Computed properties of LaPd5Al2 (I4/mmm)

The starting structure is a guess, made by putting other elements into another crystal's structure, and relaxing or resizing it with learned potentials.

Our DFT code relaxed the cell in r2SCAN, with our DFT code's soft PAW datasets, plane waves to 500 eV, Gaussian smearing of 0.1 eV. A copy was also relaxed with PBEsol (our DFT code) and the machine-learned potential PET-MAD-S 1.6.

Computing times, on virtual CPUs of a shared AMD EPYC server
Method | k-points | One run
r2SCAN (our DFT code) | 9×9×9 | 64 s on 2 CPUs
r2SCAN (VASP) | 9×9×9 | not given
PBEsol (our DFT code) | 9×9×9 | 44 s on 1 CPU
mTASK (VASP) | 9×9×9 | not given
HSE06 (our DFT code) | 9×9×9 | 54 s on 16 CPUs
HSEsol (our DFT code) | 9×9×9 | 65 s on 16 CPUs
PET-MAD-S 1.6 | n/a | under 1 s on 1 CPU
One run is the wall time to compute the 8-atom cell from scratch, at fixed geometry with those k-points, plus any analysis of its bands, orbitals and charges, which differs between methods.

The density of states is a broadened average over interpolated bands, and can be 20% or more from the value at the Fermi level itself.

Property | Method and value
Formation energy (eV/atom) | r2SCAN gives −0.909, PBEsol gives −0.886, PET-MAD-S 1.6 gives −0.918
Volume per atom (Å³) | r2SCAN gives 16.51, PBEsol gives 16.11, PET-MAD-S 1.6 gives 16.53
Bulk modulus (GPa) | PBEsol gives 140, PET-MAD-S 1.6 gives 116
Density of states at E_F (states/eV per atom) | r2SCAN gives 0.29, PBEsol gives 0.30
Shear modulus (GPa) | PBEsol gives 51, PET-MAD-S 1.6 gives 45
Debye temperature from elasticity (K) | PBEsol gives 310, PET-MAD-S 1.6 gives 290
Highest phonon at Γ (cm⁻¹) | PBEsol gives 331, PET-MAD-S 1.6 gives 321

It has no band gap in r2SCAN. It has none in HSE06 or HSEsol either.

At 0 K, PBEsol finds no imaginary vibration at the zone centre.

data_LaPd5Al2
_symmetry_space_group_name_H-M 'I4/mmm'
_symmetry_Int_Tables_number 139
_cell_length_a 4.188
_cell_length_b 4.188
_cell_length_c 15.066
_cell_angle_alpha 90
_cell_angle_beta 90
_cell_angle_gamma 90
loop_
_atom_site_label
_atom_site_fract_x
_atom_site_fract_y
_atom_site_fract_z
Al1 0 0 0.2535
Pd1 0 0 0.5
Pd2 0 0.5 0.1487
La1 0 0 0